Relaxed surfaces of ZrSe2 (P-3m1)

Miller indices refer to the conventional cell with roughly a = 3.8 Å, c = 6.2 Å. A slab's termination, or an adsorbate's site, needn't be the most stable one. Unless it was free, the lattice is the bulk crystal's, which may come from another functional.

A (0001) slab (4 Se and 2 Zr atoms), relaxed in r2SCAN+D4:
6
Lattice="3.7962 0 0 -1.8981 3.2876 0 0 0 24.3942" pbc="T T F"
Se 1.898 1.096 7.499
Zr 0 0 9.062
Se 0 2.192 10.626
Se 1.898 1.096 13.768
Zr 0 0 15.332
Se 0 2.192 16.895
